Relaxed point defects in LiNbO2 (P63/mmc)

Each is one defect in a periodic cell, named by the atoms that it adds and removes. Nearby atoms may have rearranged, and its site needn't be the most stable one. Unless it was free, the lattice is the bulk crystal's, which may come from another functional.

One Nb vacancy (Li24Nb23O48, net moment 1 μB), relaxed in r2SCAN:
95
Lattice="-8.7098 -5.0286 0 8.7098 -5.0286 0 0 0 10.4367" pbc="T T T"
Li 1.446 -7.629 0.106
Li -8.624 -4.979 0.12
Li -5.884 -4.991 0.106
O -2.934 -8.358 1.296
O -0.12 -8.284 1.283
O 1.457 -5.971 1.32
O -1.495 -5.854 1.307
O 4.381 -5.852 1.308
O -4.442 -5.81 1.32
O 0.004 -3.391 1.296
O 2.892 -3.396 1.307
O -5.653 -3.264 1.284
O -2.878 -3.337 1.308
O 1.475 -0.991 1.283
O -1.409 -0.814 1.291
Nb -1.44 -9.176 2.609
Nb -0.098 -6.76 2.609
Nb -2.971 -6.676 2.609
Nb 2.983 -6.74 2.609
Nb 1.443 -4.264 2.609
Nb -1.445 -4.187 2.609
Nb 4.362 -4.187 2.609
Nb -4.346 -4.103 2.609
Nb 0.043 -1.688 2.609
Nb 2.806 -1.734 2.609
Nb -2.852 -1.647 2.609
O -2.934 -8.358 3.922
O -0.12 -8.284 3.935
O 1.457 -5.971 3.897
O -1.495 -5.854 3.911
O 4.381 -5.852 3.909
O -4.443 -5.81 3.897
O 0.004 -3.391 3.922
O 2.892 -3.396 3.911
O -5.653 -3.264 3.933
O -2.878 -3.337 3.909
O 1.475 -0.991 3.935
O -1.409 -0.814 3.926
Li 1.446 -7.629 5.112
Li -8.624 -4.979 5.098
Li -5.884 -4.991 5.112
Li -1.451 -7.549 5.229
Li 2.901 -5.056 5.244
Li -2.928 -5.017 5.244
Li -0.002 -5.047 5.243
Li 5.841 -5.014 5.238
Li -4.357 -2.515 5.243
Li -1.421 -2.492 5.238
Li 1.446 -2.511 5.229
Li 4.338 -2.506 5.243
O -1.455 -9.215 6.508
O -2.91 -6.7 6.497
O -0.005 -6.701 6.508
O 2.909 -6.702 6.507
O -7.257 -4.19 6.495
O -4.349 -4.187 6.507
O -1.452 -4.19 6.499
O 1.452 -4.199 6.497
O 4.355 -4.191 6.499
O -2.897 -1.673 6.498
O 0.002 -1.682 6.508
O 2.904 -1.683 6.508
Nb -2.905 -8.378 7.827
Nb -0.001 -8.38 7.827
Nb -4.361 -5.863 7.827
Nb -1.455 -5.866 7.827
Nb 1.452 -5.873 7.827
Nb 4.359 -5.866 7.827
Nb -5.805 -3.351 7.827
Nb 0.002 -3.355 7.827
Nb 2.902 -3.355 7.827
Nb -2.901 -3.35 7.827
Nb -1.445 -0.834 7.827
Nb 1.452 -0.84 7.827
O -1.455 -9.215 9.147
O -0.005 -6.701 9.147
O 2.909 -6.702 9.147
O -4.349 -4.187 9.147
O 0.002 -1.682 9.147
O 2.904 -1.683 9.147
O -2.91 -6.7 9.157
O -7.257 -4.19 9.159
O -1.452 -4.19 9.155
O 1.452 -4.199 9.157
O 4.355 -4.191 9.155
O -2.897 -1.673 9.156
Li -1.451 -7.549 10.425
Li 2.901 -5.056 10.41
Li -2.928 -5.017 10.41
Li -0.002 -5.047 10.411
Li 5.841 -5.014 10.416
Li -4.357 -2.515 10.412
Li -1.421 -2.492 10.416
Li 1.446 -2.511 10.425
Li 4.338 -2.506 10.411
